Relaxed structures: I41md NbP(101) on Im-3 CoSb3(110)

6 cells of NbP(101) on 2 of CoSb3(110), with [13-1] along [1-1-1]; the film is strained by +0.6% and −3.8% in the plane and +1.4% along its normal. The learned potential PET-MAD placed the film on the substrate, for up to three pairs of terminations. DFT then relaxed up to 6 Å on each side of the interface, with the rest of the substrate held and the rest of the film rigid, and the same atoms of each slab alone.

The interface (32 Co, 48 Nb, 48 P and 96 Sb atoms), relaxed in r2SCAN+rVV10:
224
Lattice="7.811 0 0 2.6037 14.7286 0 0 0 51.2" pbc="T T F"
Co 3.855 0.066 6.53
Co 9.062 7.431 6.53
Sb 2.55 1.949 7.252
Sb 4.385 4.216 7.308
Sb 7.886 5.483 7.312
Sb 7.757 9.313 7.252
Sb 9.593 11.58 7.308
Sb 5.282 12.848 7.312
Sb 5.277 0.052 8.433
Sb 6.793 2.501 8.425
Sb 2.674 7.417 8.433
Sb 4.19 9.865 8.425
Sb 6.179 6.685 9.329
Sb 3.575 14.049 9.329
Co 1.281 1.845 9.419
Co 3.938 5.501 9.435
Co 6.489 9.21 9.419
Co 9.146 12.865 9.435
Sb 1.728 4.322 9.473
Sb 6.935 11.686 9.473
Sb 3.483 1.268 10.491
Sb 5.135 3.628 10.549
Sb 8.69 8.633 10.491
Sb 2.532 10.992 10.549
Sb 7.86 5.488 11.512
Sb 5.256 12.853 11.512
Sb 7.841 1.807 11.601
Sb 3.524 6.73 11.62
Sb 5.238 9.171 11.601
Sb 8.731 14.094 11.62
Co 3.905 0 12.635
Co 6.509 3.682 12.635
Co 1.302 7.364 12.635
Co 3.905 11.046 12.635
Sb 1.694 0.64 13.649
Sb 5.169 5.554 13.649
Sb 6.902 8.004 13.649
Sb 2.565 12.918 13.649
Sb 5.169 1.868 13.749
Sb 2.565 9.233 13.749
Sb 7.85 3.74 14.763
Sb 1.694 6.081 14.763
Sb 5.246 11.104 14.763
Sb 6.902 13.446 14.763
Co 1.302 1.841 15.824
Sb 3.513 3.039 15.776
Co 3.905 5.523 15.824
Co 6.509 9.205 15.824
Sb 8.721 10.403 15.776
Co 9.113 12.887 15.824
Sb 6.902 0.643 15.871
Sb 4.298 8.007 15.871
Sb 6.117 4.965 16.885
Sb 7.772 7.306 16.885
Sb 3.513 12.329 16.885
Sb 5.169 14.671 16.885
Sb 5.246 1.814 17.898
Sb 2.642 9.178 17.898
Sb 0.91 3.042 17.999
Sb 2.642 5.493 17.999
Sb 6.117 10.406 17.999
Sb 7.85 12.857 17.999
Co 3.905 0 19.012
Co 6.509 3.682 19.012
Co 1.302 7.364 19.012
Co 3.905 11.046 19.012
Sb 2.565 1.872 20.026
Sb 4.298 4.322 20.026
Sb 7.772 9.236 20.026
Sb 9.505 11.686 20.026
Sb 7.772 5.551 20.126
Sb 5.169 12.915 20.126
Sb 5.246 0.058 21.14
Sb 6.902 2.399 21.14
Sb 2.642 7.422 21.14
Sb 4.298 9.763 21.14
Co 1.302 1.841 22.201
Sb 1.694 4.325 22.249
Co 3.905 5.523 22.201
Sb 6.117 6.721 22.154
Co 6.509 9.205 22.201
Sb 6.902 11.69 22.249
Co 9.113 12.887 22.201
Sb 3.513 14.085 22.154
Sb 3.513 1.283 23.262
Sb 5.169 3.624 23.262
Sb 8.72 8.647 23.262
Sb 2.565 10.989 23.262
Sb 7.85 5.496 24.276
Sb 5.246 12.86 24.276
Sb 7.85 1.811 24.376
Sb 3.513 6.724 24.376
Sb 5.246 9.175 24.376
Sb 8.72 14.089 24.376
Co 3.905 0 25.39
Co 6.509 3.682 25.39
Co 1.302 7.364 25.39
Co 3.905 11.046 25.39
Sb 6.892 7.955 26.336
Sb 5.19 5.588 26.399
Sb 2.582 12.946 26.402
Sb 1.687 0.626 26.462
Sb 5.083 1.931 26.55
Sb 2.541 9.269 26.512
Sb 7.989 3.683 27.417
Sb 1.874 6.043 27.448
Sb 5.254 11.104 27.47
Sb 6.848 13.486 27.556
Sb 8.531 10.609 28.133
Co 6.57 9.206 28.417
Co 9.108 12.909 28.508
Sb 6.815 0.616 28.609
Sb 3.344 3.192 28.591
Co 4.059 5.636 28.645
Co 1.221 1.801 28.693
Sb 4.271 8.252 28.858
Sb 7.97 7.355 29.293
Sb 6.379 5.014 29.382
Sb 3.385 12.021 29.641
Sb 5.023 14.53 29.736
Sb 5.098 2.12 30.644
Sb 6.505 9.893 30.764
Co 3.961 9.841 31.135
Sb 0.44 2.484 31.169
Sb 4.061 5.804 31.22
Sb 1.907 8.474 31.343
Sb 7.066 12.817 31.275
Co 6.206 4.196 31.699
P 7.383 6.06 32.485
P 5.112 8.663 32.62
P 3.141 11.242 32.611
P 3.895 1.29 32.737
P 1.815 3.815 32.744
P 8.883 13.756 32.732
Nb 7.571 8.583 33.138
Nb 6.428 1.445 33.166
Nb 2 6.206 33.173
Nb 5.564 11.114 33.197
Nb 3.49 13.627 33.155
Nb 4.229 3.695 33.252
Nb 5.286 6.552 33.855
Nb 3.099 9.125 33.939
Nb 8.808 11.577 33.943
Nb 1.814 1.708 34.013
Nb 7.487 4.144 34.036
Nb 6.657 13.947 33.984
P 7.81 0.34 34.975
P 3.467 5.272 35.011
P 9.091 7.731 34.984
P 6.984 10.165 34.97
P 4.787 12.634 34.997
P 5.657 2.803 35.071
P 3.247 0.755 35.837
P 6.69 5.681 35.822
P 4.522 8.123 35.766
P 2.363 10.591 35.825
P 8.021 13.027 35.843
P 1.073 3.215 35.88
Nb 5.714 0.688 36.392
Nb 3.538 3.156 36.392
Nb 1.359 5.618 36.379
Nb 6.996 8.064 36.366
Nb 4.841 10.519 36.368
Nb 2.671 12.972 36.373
Nb 1.115 1.103 37.17
Nb 6.753 3.576 37.192
Nb 4.576 6.035 37.159
Nb 2.407 8.478 37.158
Nb 8.049 10.922 37.167
Nb 5.885 13.381 37.172
P 4.938 2.199 38.266
P 2.768 4.654 38.266
P 8.409 7.108 38.266
P 6.24 9.563 38.266
P 4.07 12.018 38.266
P 9.711 14.473 38.266
P 2.518 0.167 39.055
P 8.159 2.621 39.055
P 5.989 5.076 39.055
P 3.82 7.531 39.055
P 9.461 9.986 39.055
P 7.291 12.44 39.055
Nb 4.985 0.099 39.614
Nb 2.815 2.554 39.614
Nb 8.457 5.009 39.614
Nb 6.287 7.463 39.614
Nb 4.117 9.918 39.614
Nb 9.758 12.373 39.614
Nb 0.39 0.528 40.413
Nb 6.031 2.983 40.413
Nb 3.861 5.438 40.413
Nb 1.691 7.892 40.413
Nb 7.333 10.347 40.413
Nb 5.163 12.802 40.413
P 4.209 1.598 41.481
P 2.039 4.052 41.481
P 7.68 6.507 41.481
P 5.51 8.962 41.481
P 3.341 11.417 41.481
P 8.982 13.871 41.481
P 7.437 2.021 42.332
P 5.267 4.475 42.332
P 3.097 6.93 42.332
P 8.739 9.385 42.332
P 6.569 11.84 42.332
P 4.399 14.294 42.332
Nb 2.12 1.982 42.873
Nb 7.762 4.437 42.873
Nb 5.592 6.892 42.873
Nb 3.422 9.346 42.873
Nb 9.064 11.801 42.873
Nb 6.894 14.256 42.873
Nb 5.254 2.332 43.529
Nb 3.085 4.787 43.529
Nb 8.726 7.241 43.529
Nb 6.556 9.696 43.529
Nb 4.386 12.151 43.529
Nb 10.028 14.606 43.529
P 3.568 1.144 44.76
P 1.398 3.598 44.76
P 7.04 6.053 44.76
P 4.87 8.508 44.76
P 2.7 10.963 44.76
P 8.341 13.417 44.76

The strained slab of I41md NbP(101) alone (48 Nb and 48 P atoms), relaxed in r2SCAN+rVV10:
96
Lattice="7.811 0 0 2.6037 14.7286 0 0 0 25.6" pbc="T T F"
P 3.991 1.398 6.764
P 1.822 3.853 6.764
P 7.463 6.307 6.764
P 5.293 8.762 6.764
P 3.124 11.217 6.764
P 8.765 13.671 6.764
Nb 6.417 1.331 7.299
Nb 4.247 3.786 7.299
Nb 2.078 6.241 7.299
Nb 7.719 8.696 7.299
Nb 5.549 11.151 7.299
Nb 3.379 13.605 7.299
Nb 1.885 1.749 8.063
Nb 7.527 4.203 8.063
Nb 5.357 6.658 8.063
Nb 3.187 9.113 8.063
Nb 8.828 11.568 8.063
Nb 6.659 14.023 8.063
P 7.855 0.393 9.095
P 5.686 2.848 9.095
P 3.516 5.303 9.095
P 9.157 7.758 9.095
P 6.987 10.212 9.095
P 4.818 12.667 9.095
P 3.259 0.794 9.931
P 1.089 3.249 9.931
P 6.731 5.703 9.931
P 4.561 8.158 9.931
P 2.391 10.613 9.931
P 8.032 13.068 9.931
Nb 5.738 0.735 10.464
Nb 3.568 3.19 10.464
Nb 1.399 5.645 10.464
Nb 7.04 8.1 10.464
Nb 4.87 10.554 10.464
Nb 2.7 13.009 10.464
Nb 1.134 1.143 11.263
Nb 6.775 3.598 11.263
Nb 4.605 6.053 11.263
Nb 2.436 8.507 11.263
Nb 8.077 10.962 11.263
Nb 5.907 13.417 11.263
P 4.965 2.229 12.36
P 2.796 4.684 12.36
P 8.437 7.139 12.36
P 6.267 9.594 12.36
P 4.098 12.048 12.36
P 9.739 14.503 12.36
P 2.545 0.197 13.149
P 8.187 2.652 13.149
P 6.017 5.106 13.149
P 3.847 7.561 13.149
P 9.488 10.016 13.149
P 7.319 12.471 13.149
Nb 5.013 0.13 13.709
Nb 2.843 2.584 13.709
Nb 8.484 5.039 13.709
Nb 6.314 7.494 13.709
Nb 4.145 9.949 13.709
Nb 9.786 12.403 13.709
Nb 0.417 0.558 14.507
Nb 6.058 3.013 14.507
Nb 3.889 5.468 14.507
Nb 1.719 7.923 14.507
Nb 7.36 10.377 14.507
Nb 5.19 12.832 14.507
P 4.236 1.628 15.575
P 2.066 4.083 15.575
P 7.708 6.537 15.575
P 5.538 8.992 15.575
P 3.368 11.447 15.575
P 9.009 13.902 15.575
P 7.464 2.051 16.426
P 5.295 4.506 16.426
P 3.125 6.961 16.426
P 8.766 9.415 16.426
P 6.596 11.87 16.426
P 4.427 14.325 16.426
Nb 2.148 2.013 16.968
Nb 7.789 4.467 16.968
Nb 5.62 6.922 16.968
Nb 3.45 9.377 16.968
Nb 9.091 11.832 16.968
Nb 6.921 14.286 16.968
Nb 5.282 2.362 17.623
Nb 3.112 4.817 17.623
Nb 8.753 7.272 17.623
Nb 6.584 9.726 17.623
Nb 4.414 12.181 17.623
Nb 10.055 14.636 17.623
P 3.595 1.174 18.855
P 1.426 3.629 18.855
P 7.067 6.084 18.855
P 4.897 8.538 18.855
P 2.728 10.993 18.855
P 8.369 13.448 18.855

The interface (32 Co, 48 Nb, 48 P and 96 Sb atoms), relaxed in r2SCAN+rVV10:
224
Lattice="7.811 0 0 2.6037 14.7286 0 0 0 51.2" pbc="T T F"
Co 3.841 5.29 6.548
Co 9.049 12.654 6.548
Sb 1.929 3.842 6.689
Sb 7.136 11.207 6.689
Sb 3.52 1.29 7.386
Sb 8.727 8.654 7.386
Sb 5.198 3.575 7.48
Sb 2.594 10.94 7.48
Sb 7.811 1.815 8.419
Sb 3.469 6.766 8.418
Sb 5.207 9.18 8.419
Sb 8.677 14.131 8.418
Sb 8.175 5.242 8.609
Sb 5.571 12.606 8.609
Co 9.097 7.354 9.528
Co 6.494 14.718 9.528
Co 6.522 3.678 9.576
Co 3.918 11.042 9.576
Sb 1.655 0.65 10.485
Sb 5.154 5.577 10.504
Sb 6.863 8.014 10.485
Sb 2.55 12.942 10.504
Sb 5.184 1.85 10.621
Sb 2.581 9.214 10.621
Sb 7.848 3.739 11.684
Sb 1.691 6.09 11.674
Sb 5.245 11.104 11.684
Sb 6.898 13.454 11.674
Co 1.302 1.841 12.706
Sb 3.513 3.039 12.658
Co 3.905 5.523 12.706
Co 6.509 9.205 12.706
Sb 8.721 10.403 12.658
Co 9.113 12.887 12.706
Sb 6.902 0.643 12.753
Sb 4.298 8.007 12.753
Sb 6.117 4.965 13.767
Sb 7.772 7.306 13.767
Sb 3.513 12.329 13.767
Sb 5.169 14.671 13.767
Sb 5.246 1.814 14.781
Sb 2.642 9.178 14.781
Sb 0.91 3.042 14.881
Sb 2.642 5.493 14.881
Sb 6.117 10.406 14.881
Sb 7.85 12.857 14.881
Co 3.905 0 15.895
Co 6.509 3.682 15.895
Co 1.302 7.364 15.895
Co 3.905 11.046 15.895
Sb 2.565 1.872 16.908
Sb 4.298 4.322 16.908
Sb 7.772 9.236 16.908
Sb 9.505 11.686 16.908
Sb 7.772 5.551 17.008
Sb 5.169 12.915 17.008
Sb 5.246 0.058 18.022
Sb 6.902 2.399 18.022
Sb 2.642 7.422 18.022
Sb 4.298 9.763 18.022
Sb 6.117 6.721 19.036
Sb 3.513 14.085 19.036
Co 1.302 1.841 19.083
Sb 1.694 4.325 19.131
Co 3.905 5.523 19.083
Co 6.509 9.205 19.083
Sb 6.902 11.69 19.131
Co 9.113 12.887 19.083
Sb 3.513 1.283 20.144
Sb 5.169 3.624 20.144
Sb 8.72 8.647 20.144
Sb 2.565 10.989 20.144
Sb 7.85 5.496 21.158
Sb 5.246 12.86 21.158
Sb 7.85 1.811 21.258
Sb 3.513 6.724 21.258
Sb 5.246 9.175 21.258
Sb 8.72 14.089 21.258
Co 3.905 0 22.272
Co 6.509 3.682 22.272
Co 1.302 7.364 22.272
Co 3.905 11.046 22.272
Sb 1.694 0.64 23.286
Sb 5.169 5.554 23.286
Sb 6.902 8.004 23.286
Sb 2.565 12.918 23.286
Sb 5.169 1.868 23.386
Sb 2.565 9.233 23.386
Sb 7.85 3.74 24.4
Sb 1.694 6.081 24.4
Sb 5.246 11.104 24.4
Sb 6.902 13.446 24.4
Sb 3.513 3.039 25.414
Sb 8.721 10.403 25.414
Sb 6.902 0.643 25.508
Co 1.302 1.841 25.461
Co 3.905 5.523 25.461
Sb 4.298 8.007 25.508
Co 6.509 9.205 25.461
Co 9.113 12.887 25.461
Sb 6.119 4.987 26.474
Sb 7.762 7.331 26.501
Sb 3.52 12.324 26.546
Sb 5.185 14.641 26.515
Sb 5.292 1.798 27.529
Sb 2.586 9.208 27.513
Sb 0.871 3.104 27.599
Sb 6.142 10.45 27.602
Sb 2.585 5.559 27.652
Sb 7.914 12.788 27.675
Co 6.502 3.783 28.648
Co 3.934 11.003 28.616
Co 6.54 14.676 28.635
Co 9.044 7.44 28.651
Sb 2.463 1.755 29.515
Sb 4.212 4.056 29.457
Sb 7.215 6.046 29.507
Sb 9.648 11.669 29.792
Sb 7.643 9.28 29.951
Sb 5.291 12.753 30.102
Sb 3 14.449 30.31
Sb 4.469 9.425 30.422
Sb 5.293 0.203 30.594
Sb 2.117 7.917 31.006
Sb 7.053 3.144 31.104
Co 6.086 7.526 31.171
Sb 4.268 5.932 31.476
Co 1.282 1.694 31.658
P 3.577 1.298 32.508
P 1.645 3.739 32.576
P 7.363 6.367 32.57
P 2.914 11.307 32.573
P 8.583 13.635 32.675
P 5.316 8.858 32.831
Nb 5.402 11.288 33.031
Nb 6.255 1.348 33.092
Nb 7.726 8.753 33.11
Nb 3.28 13.765 33.073
Nb 4.073 3.698 33.169
Nb 1.986 6.164 33.175
Nb 7.352 4.23 33.889
Nb 3.041 9.171 33.916
Nb 8.688 11.588 33.948
Nb 5.264 6.702 33.96
Nb 6.473 14.042 33.979
Nb 1.685 1.764 34.089
P 6.829 10.263 34.92
P 4.629 12.684 34.923
P 7.665 0.4 34.983
P 5.548 2.834 34.961
P 3.433 5.285 34.983
P 9.047 7.767 34.952
P 0.921 3.307 35.837
P 6.612 5.729 35.808
P 4.421 8.184 35.804
P 2.258 10.634 35.795
P 7.884 13.086 35.809
P 3.117 0.802 35.854
Nb 1.267 5.68 36.342
Nb 6.91 8.136 36.328
Nb 4.724 10.581 36.325
Nb 5.579 0.749 36.362
Nb 3.422 3.205 36.36
Nb 2.541 13.022 36.35
Nb 2.298 8.533 37.137
Nb 7.933 10.979 37.132
Nb 5.759 13.425 37.139
Nb 0.976 1.163 37.155
Nb 6.624 3.629 37.15
Nb 4.472 6.081 37.151
P 4.817 2.252 38.235
P 2.648 4.707 38.235
P 8.289 7.162 38.235
P 6.119 9.616 38.235
P 3.95 12.071 38.235
P 9.591 14.526 38.235
P 2.397 0.22 39.025
P 8.039 2.675 39.025
P 5.869 5.129 39.025
P 3.699 7.584 39.025
P 9.34 10.039 39.025
P 7.171 12.494 39.025
Nb 4.865 0.152 39.584
Nb 2.695 2.607 39.584
Nb 8.336 5.062 39.584
Nb 6.166 7.517 39.584
Nb 3.997 9.971 39.584
Nb 9.638 12.426 39.584
Nb 0.269 0.581 40.382
Nb 5.91 3.036 40.382
Nb 3.74 5.491 40.382
Nb 1.571 7.946 40.382
Nb 7.212 10.4 40.382
Nb 5.042 12.855 40.382
P 4.088 1.651 41.45
P 1.918 4.106 41.45
P 7.56 6.56 41.45
P 5.39 9.015 41.45
P 3.22 11.47 41.45
P 8.861 13.925 41.45
P 7.316 2.074 42.301
P 5.147 4.529 42.301
P 2.977 6.983 42.301
P 8.618 9.438 42.301
P 6.449 11.893 42.301
P 4.279 14.348 42.301
Nb 2 2.035 42.843
Nb 7.641 4.49 42.843
Nb 5.471 6.945 42.843
Nb 3.302 9.4 42.843
Nb 8.943 11.854 42.843
Nb 6.773 14.309 42.843
Nb 5.134 2.385 43.498
Nb 2.964 4.84 43.498
Nb 8.605 7.295 43.498
Nb 6.436 9.749 43.498
Nb 4.266 12.204 43.498
Nb 9.907 14.659 43.498
P 3.447 1.197 44.73
P 1.278 3.652 44.73
P 6.919 6.106 44.73
P 4.749 8.561 44.73
P 2.579 11.016 44.73
P 8.221 13.471 44.73

The interface (32 Co, 48 Nb, 48 P and 96 Sb atoms), relaxed in r2SCAN+rVV10:
224
Lattice="7.811 0 0 2.6037 14.7286 0 0 0 51.2" pbc="T T F"
Co 3.855 0.066 6.802
Co 9.062 7.431 6.802
Sb 2.55 1.949 7.524
Sb 7.757 9.313 7.524
Sb 4.385 4.216 7.58
Sb 7.886 5.483 7.585
Sb 9.593 11.58 7.58
Sb 5.282 12.848 7.585
Sb 5.277 0.052 8.706
Sb 6.793 2.501 8.697
Sb 2.674 7.417 8.706
Sb 4.19 9.865 8.697
Sb 6.179 6.685 9.601
Sb 3.575 14.049 9.601
Co 1.281 1.845 9.691
Sb 1.728 4.322 9.745
Co 3.938 5.501 9.708
Co 6.489 9.21 9.691
Sb 6.935 11.686 9.745
Co 9.146 12.865 9.708
Sb 3.483 1.268 10.764
Sb 5.135 3.628 10.821
Sb 8.69 8.633 10.764
Sb 2.532 10.992 10.821
Sb 7.86 5.488 11.784
Sb 5.256 12.853 11.784
Sb 7.841 1.807 11.873
Sb 3.524 6.73 11.893
Sb 5.238 9.171 11.873
Sb 8.731 14.094 11.893
Co 3.905 0 12.907
Co 6.509 3.682 12.907
Co 1.302 7.364 12.907
Co 3.905 11.046 12.907
Sb 1.694 0.64 13.921
Sb 5.169 5.554 13.921
Sb 6.902 8.004 13.921
Sb 2.565 12.918 13.921
Sb 5.169 1.868 14.021
Sb 2.565 9.233 14.021
Sb 7.85 3.74 15.035
Sb 1.694 6.081 15.035
Sb 5.246 11.104 15.035
Sb 6.902 13.446 15.035
Sb 3.513 3.039 16.049
Sb 8.721 10.403 16.049
Sb 6.902 0.643 16.143
Co 1.302 1.841 16.096
Co 3.905 5.523 16.096
Sb 4.298 8.007 16.143
Co 6.509 9.205 16.096
Co 9.113 12.887 16.096
Sb 6.117 4.965 17.157
Sb 7.772 7.306 17.157
Sb 3.513 12.329 17.157
Sb 5.169 14.671 17.157
Sb 5.246 1.814 18.171
Sb 2.642 9.178 18.171
Sb 0.91 3.042 18.271
Sb 2.642 5.493 18.271
Sb 6.117 10.406 18.271
Sb 7.85 12.857 18.271
Co 3.905 0 19.285
Co 6.509 3.682 19.285
Co 1.302 7.364 19.285
Co 3.905 11.046 19.285
Sb 2.565 1.872 20.299
Sb 4.298 4.322 20.299
Sb 7.772 9.236 20.299
Sb 9.505 11.686 20.299
Sb 7.772 5.551 20.399
Sb 5.169 12.915 20.399
Sb 5.246 0.058 21.413
Sb 6.902 2.399 21.413
Sb 2.642 7.422 21.413
Sb 4.298 9.763 21.413
Sb 6.117 6.721 22.426
Sb 3.513 14.085 22.426
Co 1.302 1.841 22.474
Sb 1.694 4.325 22.521
Co 3.905 5.523 22.474
Co 6.509 9.205 22.474
Sb 6.902 11.69 22.521
Co 9.113 12.887 22.474
Sb 3.513 1.283 23.535
Sb 5.169 3.624 23.535
Sb 8.72 8.647 23.535
Sb 2.565 10.989 23.535
Sb 7.85 5.496 24.549
Sb 5.246 12.86 24.549
Sb 7.85 1.811 24.649
Sb 3.513 6.724 24.649
Sb 5.246 9.175 24.649
Sb 8.72 14.089 24.649
Co 3.905 0 25.662
Co 6.509 3.682 25.662
Co 1.302 7.364 25.662
Co 3.905 11.046 25.662
Sb 1.697 0.626 26.66
Sb 5.168 5.57 26.691
Sb 6.879 7.984 26.72
Sb 2.577 12.942 26.662
Sb 5.184 1.863 26.775
Sb 2.547 9.243 26.781
Sb 7.865 3.741 27.788
Sb 1.716 6.056 27.779
Sb 5.238 11.102 27.794
Sb 6.894 13.448 27.76
Sb 3.484 3.085 28.713
Sb 8.637 10.473 28.696
Co 1.348 1.799 28.81
Co 9.123 12.925 28.833
Sb 6.91 0.667 28.917
Co 3.93 5.531 28.888
Co 6.446 9.208 28.911
Sb 4.221 8.036 29.013
Sb 3.546 12.352 29.89
Sb 5.255 14.656 29.895
Sb 6.13 4.913 29.952
Sb 7.75 7.319 29.957
Sb 5.18 1.918 30.916
Sb 1.098 2.91 30.996
Sb 2.24 9.252 30.96
Sb 7.947 12.815 31.036
Sb 2.651 5.455 31.073
Sb 6.14 10.357 31.129
Co 6.775 3.542 31.963
Co 3.846 11.186 32.129
P 6.661 6.972 32.654
P 9.727 12.076 32.723
P 2.803 2.168 32.756
P 7.999 5.193 32.757
P 4.287 9.203 32.794
P 7.486 14.682 32.801
P 3.615 4.995 33.481
P 7.195 9.954 33.537
P 5.047 12.43 33.527
P 0.242 0.139 33.576
P 5.893 2.647 33.703
P 1.558 7.479 33.741
Nb 1.923 9.871 34.003
Nb 2.694 0.07 34.08
Nb 0.551 2.54 34.075
Nb 7.51 12.37 34.141
Nb 6.058 5.026 34.234
Nb 3.942 7.348 34.207
Nb 5.96 0.495 34.943
Nb 3.7 2.956 34.929
Nb 7.215 7.851 34.946
Nb 5.058 10.334 34.908
Nb 2.899 12.776 34.919
Nb 1.53 5.358 34.978
P 1.913 1.572 36.007
P 7.543 4.008 36.02
P 3.22 8.959 35.999
P 8.888 11.373 35.974
P 6.719 13.857 35.998
P 5.384 6.519 36.063
P 5.135 1.998 36.815
P 2.971 4.452 36.834
P 8.599 6.907 36.831
P 6.441 9.367 36.817
P 4.279 11.819 36.823
P 9.932 14.254 36.828
Nb 6.768 11.75 37.349
Nb 7.614 1.92 37.363
Nb 5.438 4.386 37.374
Nb 3.264 6.848 37.377
Nb 8.918 9.295 37.36
Nb 4.595 14.209 37.357
Nb 3.014 2.344 38.166
Nb 8.655 4.798 38.166
Nb 6.485 7.253 38.166
Nb 4.315 9.708 38.166
Nb 9.957 12.163 38.166
Nb 7.787 14.617 38.166
P 1.206 0.972 39.259
P 6.847 3.427 39.259
P 4.677 5.882 39.259
P 2.507 8.336 39.259
P 8.149 10.791 39.259
P 5.979 13.246 39.259
P 4.381 1.347 40.06
P 2.211 3.801 40.06
P 7.852 6.256 40.06
P 5.682 8.711 40.06
P 3.513 11.166 40.06
P 9.154 13.62 40.06
Nb 6.866 1.299 40.566
Nb 4.696 3.754 40.566
Nb 2.526 6.209 40.566
Nb 8.168 8.664 40.566
Nb 5.998 11.118 40.566
Nb 3.828 13.573 40.566
Nb 2.278 1.732 41.459
Nb 7.919 4.187 41.459
Nb 5.75 6.642 41.459
Nb 3.58 9.097 41.459
Nb 9.221 11.551 41.459
Nb 7.051 14.006 41.459
P 0.428 0.325 42.398
P 6.069 2.78 42.398
P 3.9 5.235 42.398
P 1.73 7.69 42.398
P 7.371 10.144 42.398
P 5.201 12.599 42.398
P 3.694 0.776 43.446
P 1.525 3.231 43.446
P 7.166 5.686 43.446
P 4.996 8.141 43.446
P 2.826 10.596 43.446
P 8.468 13.05 43.446
Nb 6.223 0.76 43.779
Nb 4.053 3.214 43.779
Nb 1.884 5.669 43.779
Nb 7.525 8.124 43.779
Nb 5.355 10.579 43.779
Nb 3.186 13.034 43.779
Nb 1.427 0.988 44.455
Nb 7.068 3.443 44.455
Nb 4.899 5.897 44.455
Nb 2.729 8.352 44.455
Nb 8.37 10.807 44.455
Nb 6.2 13.262 44.455

The strained slab of I41md NbP(101) alone (48 Nb and 48 P atoms), relaxed in r2SCAN+rVV10:
96
Lattice="7.811 0 0 2.6037 14.7286 0 0 0 25.6" pbc="T T F"
P 2.796 2.333 6.995
P 8.437 4.788 6.995
P 6.267 7.243 6.995
P 4.098 9.698 6.995
P 9.739 12.152 6.995
P 7.569 14.607 6.995
P 0.276 0.201 7.754
P 5.917 2.656 7.754
P 3.748 5.111 7.754
P 1.578 7.565 7.754
P 7.219 10.02 7.754
P 5.05 12.475 7.754
Nb 2.791 0.155 8.246
Nb 0.621 2.61 8.246
Nb 6.262 5.065 8.246
Nb 4.092 7.519 8.246
Nb 1.923 9.974 8.246
Nb 7.564 12.429 8.246
Nb 5.985 0.574 9.081
Nb 3.815 3.028 9.081
Nb 1.645 5.483 9.081
Nb 7.286 7.938 9.081
Nb 5.117 10.393 9.081
Nb 2.947 12.847 9.081
P 1.995 1.643 10.165
P 7.636 4.098 10.165
P 5.467 6.552 10.165
P 3.297 9.007 10.165
P 8.938 11.462 10.165
P 6.769 13.917 10.165
P 5.202 2.057 11.006
P 3.033 4.512 11.006
P 8.674 6.967 11.006
P 6.504 9.421 11.006
P 4.335 11.876 11.006
P 9.976 14.331 11.006
Nb 7.684 2 11.544
Nb 5.514 4.455 11.544
Nb 3.345 6.909 11.544
Nb 8.986 9.364 11.544
Nb 6.816 11.819 11.544
Nb 4.646 14.274 11.544
Nb 3.081 2.41 12.342
Nb 0.911 4.865 12.342
Nb 6.552 7.32 12.342
Nb 4.383 9.774 12.342
Nb 2.213 12.229 12.342
Nb 7.854 14.684 12.342
P 1.273 1.039 13.434
P 6.914 3.494 13.434
P 4.744 5.948 13.434
P 2.575 8.403 13.434
P 8.216 10.858 13.434
P 6.046 13.313 13.434
P 4.448 1.413 14.236
P 2.278 3.868 14.236
P 7.919 6.323 14.236
P 5.75 8.777 14.236
P 3.58 11.232 14.236
P 9.221 13.687 14.236
Nb 6.933 1.366 14.742
Nb 4.763 3.821 14.742
Nb 2.594 6.276 14.742
Nb 8.235 8.73 14.742
Nb 6.065 11.185 14.742
Nb 3.896 13.64 14.742
Nb 2.345 1.799 15.635
Nb 7.987 4.254 15.635
Nb 5.817 6.708 15.635
Nb 3.647 9.163 15.635
Nb 9.289 11.618 15.635
Nb 7.119 14.073 15.635
P 0.495 0.392 16.574
P 6.137 2.847 16.574
P 3.967 5.301 16.574
P 1.797 7.756 16.574
P 7.438 10.211 16.574
P 5.269 12.666 16.574
P 3.762 0.843 17.622
P 1.592 3.298 17.622
P 7.233 5.753 17.622
P 5.064 8.207 17.622
P 2.894 10.662 17.622
P 8.535 13.117 17.622
Nb 6.29 0.826 17.955
Nb 4.121 3.281 17.955
Nb 1.951 5.736 17.955
Nb 7.592 8.191 17.955
Nb 5.423 10.645 17.955
Nb 3.253 13.1 17.955
Nb 1.494 1.054 18.63
Nb 7.136 3.509 18.63
Nb 4.966 5.964 18.63
Nb 2.796 8.419 18.63
Nb 8.437 10.873 18.63
Nb 6.268 13.328 18.63
